Relaxed structures from a DFT study of interstitial H at the As core of the 90° Shockley partial in GaAs (F-43m)

They can include metastable forms and reference structures, such as a clean host or a free molecule. Learned potentials proposed many of the starting structures, and made any amorphous part.

The defect in the dipole's cell (As288Ga288H, charge +1), relaxed in r2SCAN:
577
Lattice="19.6274 -19.6999 0.0151 21.968 19.6999 -0.0305 0 0 16.0337" pbc="T T T"
As 20.435 -16.825 0.013
Ga 22.728 -15.996 0.011
As 15.687 -13.528 0.01
As 22.626 -13.54 0.007
Ga 18.011 -12.705 0.011
As 10.982 -10.25 0.018
As 17.974 -10.247 0.007
Ga 20.296 -9.433 0.005
As 20.327 -6.975 0.006
As 27.201 -6.993 0.001
Ga 22.644 -6.154 0.002
Ga 29.504 -6.21 0.021
Ga 8.595 -6.111 0.016
As 36.242 -3.813 0.004
As 8.505 -3.657 0.016
As 22.764 -3.693 0.001
As 29.562 -3.749 0.017
Ga 3.811 -2.863 0.014
Ga 18.192 -2.869 0
Ga 25.082 -2.868 -0.006
As 18.533 -0.425 -0.001
Ga 1.109 0.416 0.024
As 35.494 2.82 0.036
As 21.134 2.87 -0.006
Ga 16.637 3.748 -0.002
Ga 23.458 3.712 -0.007
Ga 37.798 3.716 0.004
As 30.599 6.113 0.019
As 16.707 6.183 0.005
As 23.571 6.166 -0.005
Ga 18.998 6.989 -0.003
Ga 25.892 6.991 0.007
Ga 32.945 6.963 0
As 12.132 9.406 -0.012
As 19.021 9.435 0.003
As 25.94 9.447 -0.004
Ga 14.428 10.196 0.026
Ga 21.315 10.266 -0.007
Ga 28.265 10.273 0.01
As 21.28 12.72 -0.008
As 28.245 12.733 -0.008
Ga 16.692 13.447 -0.002
Ga 23.581 13.547 -0.013
As 23.474 16.001 -0.02
Ga 18.859 16.791 -0.013
As 3.449 -0.414 0.078
Ga 7.909 0.397 0.057
As 14.406 12.636 0.071
Ga 31.878 -3.061 0.244
Ga 30.521 3.64 0.16
Ga 13.888 0.616 0.268
As 32.443 -0.685 0.787
Ga 11.643 0.607 1.302
As 34.743 -0.64 1.766
Ga 12.181 -6.047 1.941
As 12.243 -3.567 1.85
As 28.791 -0.477 1.949
Ga 24.319 0.426 1.934
As 10.968 2.928 1.894
Ga 8.704 7.006 1.945
As 17.002 -16.817 2.027
Ga 19.304 -15.982 2.022
As 19.175 -13.531 2.013
As 26.046 -13.508 1.988
Ga 14.482 -12.737 2.015
Ga 21.482 -12.713 2.01
As 14.47 -10.258 2.008
As 21.443 -10.259 2.007
As 28.305 -10.262 1.989
Ga 30.614 -9.516 2.002
Ga 9.817 -9.382 2.027
Ga 16.808 -9.429 2.014
Ga 23.745 -9.435 2.007
As 30.606 -7.088 2.01
As 16.844 -6.963 2.018
As 23.771 -6.982 2.005
As 9.83 -6.894 2.013
Ga 19.181 -6.152 2.011
Ga 26.075 -6.178 2.002
As 5.025 -3.665 2.026
As 19.307 -3.692 2.016
As 26.167 -3.719 1.999
Ga 35.118 -3.061 2.023
Ga 21.643 -2.859 2.001
Ga 28.469 -2.938 2.016
Ga 14.687 -2.809 1.978
As 21.969 -0.41 1.983
Ga 17.5 0.41 2.03
Ga 39.284 0.429 1.983
As 4.239 2.872 2
As 17.712 2.867 2.002
As 24.626 2.875 1.983
Ga 34.169 3.587 2.018
Ga 20.011 3.698 2.001
Ga 26.99 3.681 1.999
Ga 6.494 3.751 1.96
Ga 13.209 3.816 1.967
As 27.081 6.147 1.994
As 34.106 6.081 1.994
As 13.268 6.235 2.001
As 20.122 6.153 2.001
Ga 15.57 6.98 2.009
Ga 22.424 6.991 2.001
Ga 29.426 6.956 2.036
As 15.579 9.415 2.027
As 22.467 9.448 2
As 29.461 9.439 2.008
Ga 17.868 10.233 2.01
Ga 24.778 10.28 1.999
As 17.834 12.679 2.014
As 24.758 12.738 1.995
Ga 20.116 13.521 1.999
Ga 27.076 13.576 1.999
As 20.01 15.974 1.991
Ga 22.288 16.816 1.984
As 21.965 19.272 1.991
Ga 32.896 -6.33 2.126
Ga 7.346 -2.789 2.062
As 15.211 -0.4 2.059
Ga 4.65 0.424 2.066
As 7.032 -0.338 2.202
As 31.71 2.771 2.155
As 32.869 -3.902 2.262
Ga 31.029 0.395 2.467
As 11.755 -0.362 3.631
Ga 11.194 -2.749 3.911
As 38.081 -0.432 3.922
Ga 27.641 0.405 3.901
Ga 35.701 0.409 3.894
Ga 9.858 3.798 3.923
As 9.845 6.229 3.941
As 20.447 -16.823 4.024
Ga 22.739 -15.994 4.024
As 15.68 -13.541 4.014
As 22.622 -13.544 4.014
Ga 18.007 -12.715 4.014
Ga 24.913 -12.724 4.007
As 10.983 -10.256 4.023
As 17.975 -10.258 4.012
As 24.867 -10.277 4.008
Ga 27.162 -9.482 3.998
Ga 13.308 -9.381 4.003
Ga 20.295 -9.441 4.011
As 20.33 -6.984 4.01
As 27.159 -7.047 4.006
As 13.326 -6.895 3.981
Ga 29.468 -6.34 4.013
Ga 22.643 -6.156 4.007
Ga 15.685 -6.107 4.019
Ga 8.674 -5.996 4.024
As 29.461 -3.922 4.004
As 36.245 -3.78 4.048
As 22.761 -3.699 4.002
As 15.78 -3.642 4.029
As 8.701 -3.491 4.029
Ga 3.786 -2.873 4.018
Ga 25.073 -2.878 3.998
Ga 18.162 -2.849 4.016
As 3.447 -0.42 4.019
As 25.345 -0.423 3.971
Ga 1.132 0.422 3.999
Ga 14.053 0.394 4.045
Ga 20.869 0.42 4.021
As 28.141 2.831 4.017
As 14.281 2.867 3.955
As 21.147 2.871 3.999
As 35.42 2.854 4.003
As 7.574 2.996 3.989
Ga 16.573 3.681 3.999
Ga 23.473 3.708 3.99
Ga 37.762 3.703 3.983
As 16.676 6.135 4.011
As 23.588 6.168 3.995
Ga 12.135 7.012 4.003
Ga 18.973 6.959 4.004
Ga 25.914 6.998 3.995
Ga 32.939 6.954 4.004
As 12.128 9.439 4.011
As 19.008 9.41 4.008
As 25.965 9.465 3.995
Ga 14.439 10.182 4.044
Ga 21.302 10.252 4.003
Ga 28.295 10.311 4.002
As 21.271 12.707 4.002
As 28.305 12.792 3.995
Ga 16.691 13.47 4.027
Ga 23.57 13.537 3.996
As 23.457 15.989 3.99
Ga 18.856 16.814 3.988
As 18.523 -0.407 4.074
Ga 30.557 3.62 4.135
As 30.593 6.105 4.063
As 14.426 12.61 4.091
Ga 31.672 -3.055 4.251
Ga 8.072 0.608 4.288
As 31.153 -0.645 4.779
Ga 10.31 0.597 5.326
As 28.847 -0.624 5.76
As 34.778 -0.482 5.94
Ga 39.255 0.419 5.935
As 10.939 2.921 5.905
As 16.961 -16.825 6.021
Ga 19.277 -15.995 6.023
As 19.165 -13.54 6.021
As 26.046 -13.505 6.025
Ga 14.514 -12.695 6.016
Ga 21.475 -12.723 6.02
As 21.434 -10.268 6.018
As 28.309 -10.262 6.002
As 14.488 -10.23 6.003
Ga 30.61 -9.489 6.031
Ga 9.816 -9.382 6.023
Ga 16.822 -9.42 6.014
Ga 23.736 -9.446 6.01
As 30.604 -7.057 6.041
As 16.858 -6.963 6.009
As 23.756 -6.996 6.013
As 9.829 -6.895 6.025
Ga 19.192 -6.152 6.012
Ga 26.06 -6.207 6.011
Ga 12.178 -6.048 6.005
As 26.127 -3.759 6.011
As 5 -3.693 6.013
As 19.318 -3.697 6.008
As 12.231 -3.563 6.004
Ga 28.424 -3.03 5.987
Ga 21.653 -2.866 6.008
Ga 35.081 -2.95 6.028
Ga 7.309 -2.808 6.013
As 21.986 -0.418 6.015
Ga 24.301 0.439 5.994
As 4.238 2.877 6.015
As 17.687 2.863 6.008
As 24.608 2.885 6
Ga 13.229 3.709 5.969
Ga 19.999 3.687 5.997
Ga 26.957 3.707 5.984
Ga 34.237 3.699 6.038
Ga 6.503 3.755 6.019
As 20.116 6.145 6.005
As 13.254 6.159 5.991
As 27.069 6.167 6.003
As 34.157 6.159 6.004
Ga 8.71 6.998 5.963
Ga 15.551 6.951 6.019
Ga 22.422 6.981 5.996
Ga 29.409 6.988 6.03
As 15.574 9.393 6.044
As 22.463 9.438 6.003
As 29.453 9.461 6.013
Ga 17.866 10.214 6.014
Ga 24.774 10.267 5.997
As 17.841 12.66 6.017
As 24.749 12.723 5.996
Ga 20.116 13.527 6.005
Ga 27.063 13.557 5.99
As 20.009 15.986 5.996
Ga 22.29 16.827 5.993
As 21.977 19.286 5.968
Ga 32.899 -6.296 6.099
Ga 14.642 -2.78 6.055
As 6.752 -0.4 6.095
Ga 4.473 0.415 6.056
Ga 17.322 0.418 6.069
As 31.91 2.824 6.135
As 32.868 -3.858 6.185
As 14.93 -0.332 6.196
Ga 32.55 0.44 6.465
As 10.2 -0.388 7.636
Ga 10.818 -2.772 7.911
As 25.504 -0.422 7.935
Ga 27.891 0.418 7.889
Ga 35.934 0.389 7.893
Ga 9.874 3.768 7.926
As 20.435 -16.825 8.028
Ga 22.728 -15.996 8.027
As 15.685 -13.528 8.023
As 22.626 -13.539 8.024
Ga 18.01 -12.706 8.027
Ga 24.909 -12.681 8.016
As 10.981 -10.242 8.031
As 17.973 -10.248 8.024
As 24.88 -10.237 8.016
Ga 13.319 -9.409 8.01
Ga 20.295 -9.433 8.022
Ga 27.184 -9.441 8.006
As 20.327 -6.975 8.022
As 27.202 -6.991 8.017
As 13.357 -6.939 7.988
Ga 22.644 -6.154 8.019
Ga 29.506 -6.206 8.037
Ga 8.596 -6.109 8.03
Ga 15.708 -6.137 8.015
As 36.23 -3.799 8.013
As 8.505 -3.655 8.033
As 15.833 -3.683 8.011
As 22.765 -3.693 8.017
As 29.563 -3.745 8.03
Ga 3.812 -2.862 8.031
Ga 18.192 -2.869 8.016
Ga 25.083 -2.867 8.009
As 18.532 -0.425 8.015
As 38.228 -0.437 7.971
Ga 1.109 0.417 8.041
Ga 20.849 0.42 7.996
As 35.443 2.829 8.023
As 7.631 2.878 8
As 21.124 2.87 8.005
As 28.167 2.861 7.965
As 14.357 2.998 8.006
Ga 30.564 3.633 8.047
Ga 16.637 3.747 8.015
Ga 23.443 3.715 7.989
Ga 37.762 3.715 8.008
As 30.595 6.119 8.028
As 9.841 6.202 7.962
As 16.708 6.181 8.023
As 23.569 6.168 8.005
Ga 12.137 6.976 7.993
Ga 18.999 6.988 8.012
Ga 25.891 6.994 7.997
Ga 32.935 6.975 7.998
As 12.132 9.408 8.005
As 19.022 9.433 8.02
As 25.939 9.45 8.006
Ga 14.428 10.2 8.045
Ga 21.316 10.266 8.009
Ga 28.259 10.286 8.006
As 21.281 12.72 8.008
As 28.243 12.742 8.003
Ga 16.688 13.458 8.012
Ga 23.582 13.548 8.003
As 23.475 16.001 7.996
Ga 18.851 16.797 8.002
As 3.449 -0.413 8.095
Ga 7.91 0.398 8.075
As 14.404 12.641 8.091
Ga 31.871 -3.018 8.245
Ga 13.888 0.616 8.285
As 32.434 -0.62 8.756
Ga 11.644 0.607 9.319
As 34.729 -0.621 9.768
As 12.244 -3.565 9.867
Ga 24.317 0.422 9.94
As 10.969 2.928 9.912
As 16.99 -16.817 10.027
Ga 19.296 -15.982 10.033
As 19.175 -13.532 10.028
As 26.047 -13.507 10.005
Ga 14.492 -12.73 10.028
Ga 21.482 -12.714 10.026
As 14.471 -10.253 10.023
As 21.443 -10.259 10.023
As 28.307 -10.26 10.006
Ga 30.615 -9.512 10.02
Ga 9.821 -9.376 10.038
Ga 16.81 -9.428 10.03
Ga 23.745 -9.435 10.023
As 30.606 -7.082 10.028
As 16.844 -6.962 10.034
As 23.771 -6.982 10.022
As 9.831 -6.889 10.03
Ga 19.182 -6.152 10.028
Ga 26.075 -6.178 10.019
Ga 12.183 -6.044 9.957
As 5.026 -3.665 10.043
As 19.307 -3.692 10.032
As 26.166 -3.719 10.016
Ga 35.109 -3.044 10.033
Ga 21.642 -2.86 10.017
Ga 28.47 -2.945 10.032
Ga 14.687 -2.808 9.995
As 28.794 -0.481 9.956
As 21.966 -0.411 9.998
Ga 17.5 0.409 10.047
Ga 39.277 0.43 9.992
As 4.24 2.872 10.016
As 17.712 2.866 10.02
As 24.591 2.875 9.985
Ga 34.179 3.613 10.024
Ga 20.011 3.699 10.017
Ga 26.932 3.695 9.952
Ga 6.495 3.752 9.977
Ga 13.211 3.816 9.985
As 34.111 6.096 9.994
As 13.269 6.235 10.018
As 20.122 6.152 10.017
As 27.067 6.16 9.997
Ga 8.705 7.008 9.962
Ga 15.571 6.98 10.027
Ga 22.424 6.992 10.012
Ga 29.4 7.008 10
As 15.58 9.416 10.044
As 22.468 9.448 10.015
As 29.452 9.475 10.013
Ga 17.869 10.234 10.024
Ga 24.778 10.281 10.011
As 17.834 12.681 10.025
As 24.759 12.738 10.011
Ga 20.116 13.522 10.014
Ga 27.076 13.577 10.015
As 20.008 15.975 10.003
Ga 22.287 16.817 9.999
As 21.961 19.273 10.004
Ga 32.89 -6.307 10.137
Ga 7.347 -2.789 10.08
As 15.211 -0.399 10.076
Ga 4.65 0.424 10.082
As 31.701 2.771 10.107
As 7.033 -0.338 10.219
As 32.856 -3.871 10.268
Ga 31.025 0.393 10.481
As 11.756 -0.362 11.649
Ga 30.251 3.843 11.704
Ga 11.195 -2.749 11.929
As 38.083 -0.433 11.936
Ga 27.639 0.373 11.904
Ga 35.701 0.398 11.9
Ga 9.858 3.798 11.94
As 20.444 -16.823 12.035
Ga 22.737 -15.994 12.038
As 15.683 -13.541 12.03
As 22.622 -13.544 12.031
Ga 18.01 -12.715 12.031
Ga 24.914 -12.722 12.024
As 10.982 -10.253 12.04
As 17.976 -10.258 12.029
As 24.868 -10.275 12.025
Ga 27.163 -9.479 12.015
Ga 13.312 -9.38 12.02
Ga 20.296 -9.44 12.028
As 20.33 -6.983 12.026
As 27.162 -7.043 12.023
As 13.326 -6.894 11.998
Ga 29.471 -6.334 12.032
Ga 22.643 -6.156 12.024
Ga 15.685 -6.107 12.037
Ga 8.674 -5.996 12.042
As 29.468 -3.913 12.024
As 22.76 -3.699 12.019
As 15.78 -3.642 12.046
As 8.701 -3.491 12.047
Ga 3.785 -2.874 12.036
Ga 25.072 -2.881 12.016
Ga 18.162 -2.849 12.033
As 3.445 -0.421 12.035
As 25.337 -0.422 11.986
Ga 1.13 0.422 12.013
Ga 20.869 0.42 12.038
As 28.03 2.839 12.005
As 35.432 2.846 12
As 14.283 2.867 11.972
As 21.145 2.871 12.018
As 7.574 2.997 12.006
Ga 16.576 3.68 12.017
Ga 23.469 3.711 12.009
Ga 37.776 3.703 11.994
As 16.678 6.135 12.028
As 9.846 6.23 11.958
As 23.584 6.17 12.012
Ga 12.135 7.013 12.019
Ga 18.975 6.959 12.021
Ga 25.905 7.005 12.004
Ga 32.973 6.959 12.007
As 12.128 9.44 12.027
As 19.009 9.41 12.023
As 25.962 9.469 12.012
Ga 21.303 10.251 12.02
Ga 28.29 10.315 12.023
As 21.271 12.706 12.017
As 28.305 12.795 12.014
Ga 16.691 13.469 12.037
Ga 23.57 13.535 12.012
As 23.457 15.988 12.005
Ga 18.857 16.812 12.001
As 36.245 -3.781 12.051
As 18.523 -0.407 12.091
Ga 14.054 0.394 12.063
As 30.574 6.207 12.06
Ga 14.437 10.188 12.056
As 14.423 12.619 12.099
Ga 31.676 -3.038 12.273
Ga 8.071 0.608 12.305
As 31.16 -0.619 12.813
H 31.366 2.777 13.129
Ga 10.309 0.597 13.343
As 28.851 -0.609 13.785
As 10.94 2.92 13.922
As 16.968 -16.826 14.037
Ga 19.282 -15.995 14.038
As 19.166 -13.54 14.039
As 26.045 -13.505 14.042
Ga 14.522 -12.693 14.033
Ga 21.476 -12.723 14.037
As 21.435 -10.267 14.035
As 28.309 -10.262 14.019
As 14.489 -10.229 14.021
Ga 30.61 -9.489 14.048
Ga 9.818 -9.386 14.047
Ga 16.824 -9.42 14.031
Ga 23.737 -9.445 14.027
As 16.858 -6.962 14.026
As 23.758 -6.994 14.03
As 9.829 -6.898 14.043
Ga 19.192 -6.152 14.029
Ga 26.062 -6.205 14.029
Ga 12.178 -6.049 14.023
As 26.13 -3.755 14.029
As 5 -3.695 14.031
As 19.318 -3.697 14.025
As 12.23 -3.564 14.021
Ga 28.428 -3.023 14.007
Ga 35.102 -2.978 14.048
Ga 21.652 -2.866 14.026
Ga 7.307 -2.809 14.03
As 34.829 -0.517 13.963
As 21.985 -0.418 14.033
Ga 24.3 0.436 14.015
Ga 39.257 0.417 13.951
As 4.236 2.877 14.031
As 17.691 2.863 14.027
As 24.603 2.885 14.022
Ga 13.229 3.709 13.986
Ga 20.004 3.687 14.02
Ga 26.939 3.732 14.03
Ga 6.501 3.754 14.035
As 20.117 6.146 14.024
As 13.255 6.159 14.007
As 27.051 6.18 14.024
As 34.161 6.156 14.024
Ga 8.71 6.998 13.979
Ga 15.551 6.953 14.033
Ga 22.424 6.981 14.019
As 22.464 9.437 14.022
As 29.452 9.464 14.036
Ga 17.866 10.214 14.029
Ga 24.775 10.264 14.019
As 17.841 12.659 14.03
As 24.749 12.721 14.015
Ga 20.117 13.526 14.02
Ga 27.063 13.553 14.013
As 20.009 15.984 14.01
Ga 22.291 16.826 14.008
As 21.98 19.285 13.984
As 30.605 -7.057 14.058
Ga 32.9 -6.297 14.113
Ga 14.643 -2.781 14.072
As 6.751 -0.401 14.111
Ga 4.472 0.414 14.072
Ga 17.323 0.418 14.087
Ga 34.368 3.706 14.065
Ga 29.381 6.994 14.079
As 15.573 9.395 14.056
As 32.875 -3.859 14.201
As 14.931 -0.332 14.213
As 32.118 2.717 14.475
Ga 32.613 0.303 14.555
As 10.199 -0.389 15.652
Ga 10.816 -2.774 15.929
Ga 27.884 0.409 15.92
Ga 35.953 0.375 15.925
Ga 9.873 3.768 15.941
Ga 24.909 -12.681 16.033
As 24.879 -10.238 16.033
Ga 13.319 -9.412 16.03
Ga 27.183 -9.443 16.023
As 13.357 -6.941 16.006
Ga 15.707 -6.138 16.033
As 15.833 -3.683 16.028
As 25.499 -0.423 15.956
As 38.244 -0.443 15.994
Ga 20.851 0.421 16.016
As 7.629 2.877 16.016
As 28.157 2.853 15.991
As 14.357 2.998 16.023
As 9.84 6.201 15.978
Ga 12.137 6.974 16.009
